MgSiP2O8 (C2/m)

This crystal was built from MgSnP2O8 (C2/m; itself a constructed crystal) by replacing Sn by Si.

How was it computed?
r2SCAN: meta-GGA DFT (our DFT code), gave the structure
HSE06: hybrid DFT (VASP), at the r2SCAN geometry

Computing times, on virtual CPUs of a shared AMD EPYC server
Method | k-points | One run
r2SCAN (our DFT code) | 6×6×4 | 32 s on 1 CPU
r2SCAN+rVV10 (our DFT code) | 6×6×4 | 15 s on 1 CPU
MGGAC (VASP) | 6×6×4 | not given
B3PW91 (VASP) | 3×3×2 | not given
HSE06 (VASP) | 3×3×2 | not given
HSE06+BSE (VASP) | 6×6×4 | not given
One run is the wall time to compute the 12-atom cell from scratch, at fixed geometry with those k-points, plus any analysis of its bands, orbitals and charges, which differs between methods. The time of a method with +BSE in its name includes its semilocal bands and screening, but not the run whose gap it borrows.

The formation energy's elemental references include orthorhombic P. For the thermal conductivity, force constants were fitted to randomly displaced supercells, with k-meshes of their own, for the phonons' Boltzmann equation with three-phonon, four-phonon and isotope scattering. The crystal is perfect, ordered and at its 0 K volume, and conduction and scattering by electrons are left out. With r2SCAN or PBEsol, half of about 90 measured crystals came within a fifth and nine in ten within a factor of 2, not counting the softest and most anharmonic, for which no value is given. Heat that tunnels between modes is added, by Wigner's formula. A learned potential lacks long-range dipole forces, and is typically 10 to 25% from DFT.

Where are the atoms?
The crystal is monoclinic (C2/m). Its primitive cell in POSCAR format:
MgSiP2O8
1.0
3.7734 -2.5226 0.015
3.7734 2.5226 0.015
-0.149 0 6.282
O Mg P Si
8 1 2 1
Direct
0.2591 0.2591 0.0583
0.7409 0.7409 0.9417
0.2238 0.2238 0.459
0.7762 0.7762 0.541
0.7834 0.278 0.7083
0.2166 0.722 0.2917
0.722 0.2166 0.2917
0.278 0.7834 0.7083
0 0 0
0.3488 0.3488 0.271
0.6512 0.6512 0.729
0 0 0.5

What does the calculation predict?
Property | r2SCAN | HSE06
Band gap (eV) | 5.80 | 6.92
Formation energy (eV/atom) | −2.634 | n/a
Volume per atom (Å³) | 9.97 | n/a
Mean lattice thermal conductivity at 300 K (W/(m K)) | 10.61 | n/a

In r2SCAN the gap is indirect; the valence edge is mainly O p; the conduction edge is mainly O s and Mg s. Excitons were added by the Bethe-Salpeter equation (HSE06+BSE, in VASP), on r2SCAN bands moved rigidly to the gap of HSE06. In tests, such excitons' binding energies lay 10 to 90% above those of published calculations. The ions are held still. In a polar crystal their screening weakens the real binding, at times severalfold if it is well under 1 eV. The equation's k-mesh and limited bands can put its refractive index 5% off, or 10% near the absorption edge. HSE06's gap is often 1 to 3 eV too narrow in a wide-gap crystal, and about 1 eV in a thin film, which puts the excitons too low by as much, and an index up to 15% too high. In HSE06+BSE, the lowest direct exciton's binding energy is 0.94 eV, the lowest bright exciton's energy is 6.18 eV and the mean refractive index at 589 nm is 1.70. The binding energy counts from the smallest direct gap, and that exciton is bright.

What is known of its stability?
At 0 K, r2SCAN finds no imaginary vibration at the zone centre.